Relaxed structures: I41/amd HfSiO4(101) on F-43m GaN(110)

1 cell of HfSiO4(101) on 2 of GaN(110), with [11-1] along [1-1-2]; the film is strained by +1.5% and −3.0% in the plane and +0.4% along its normal. The learned potential PET-MAD placed the film on the substrate, for up to three pairs of terminations. DFT then relaxed up to 6 Å on each side of the interface, with the rest of the substrate held and the rest of the film rigid, and the same atoms of each slab alone.

The strained slab of I41/amd HfSiO4(101) alone (10 Hf, 40 O and 10 Si atoms), relaxed in r2SCAN+rVV10:
60
Lattice="3.1795 4.4965 0 -3.1795 4.4965 0 0 0 34.56" pbc="T T F"
O 0.336 2.878 6.892
O -0.335 7.366 6.899
Hf -1.588 2.567 7.137
O -1.593 4.623 7.424
Si 1.591 3.472 7.7
O 1.595 5.133 7.792
Si -1.588 4.524 8.993
O -1.584 2.866 9.152
O 1.586 3.265 9.363
O 0.403 0.725 9.823
O -0.4 5.234 9.814
Hf 1.591 5.467 10.131
Hf -1.591 6.537 11.158
O -0.408 2.312 11.527
O 0.402 6.826 11.53
O 1.586 4.232 11.78
Si -1.587 3.087 12.322
O -1.56 4.706 12.29
O 1.565 2.436 13.425
Si 1.594 4.055 13.392
O -1.59 2.884 13.925
O 0.422 4.793 14.227
O 2.774 4.818 14.199
Hf -1.584 5.11 14.531
Hf 1.591 6.101 15.61
O 0.412 1.901 15.942
O -0.416 6.42 15.913
O -1.582 3.831 16.216
Si 1.592 2.661 16.749
O 1.62 4.28 16.717
Si -1.585 3.629 17.819
O 1.565 6.507 17.852
O 1.589 2.458 18.352
O -0.406 4.392 18.626
O -2.758 4.367 18.654
Hf 1.596 4.684 18.958
Hf -1.589 5.675 20.037
O -0.416 1.497 20.34
O 0.412 5.971 20.369
O 1.598 3.405 20.643
O -1.56 3.854 21.143
Si 1.592 6.731 21.176
Si 1.594 3.203 22.246
O -1.614 6.081 22.279
O 1.589 6.529 22.779
O 0.413 3.971 23.039
O 2.782 3.961 23.035
Hf -1.583 4.239 23.414
Hf 1.594 5.316 24.441
O 0.406 1.04 24.761
O -0.401 5.542 24.754
O -1.584 3.001 25.194
O 1.593 3.409 25.411
Si -1.587 6.249 25.582
O 1.592 5.647 26.78
Si -1.584 2.812 26.865
O -1.581 6.154 27.15
Hf 1.597 3.712 27.424
O -0.329 3.414 27.658
O 0.342 7.914 27.657
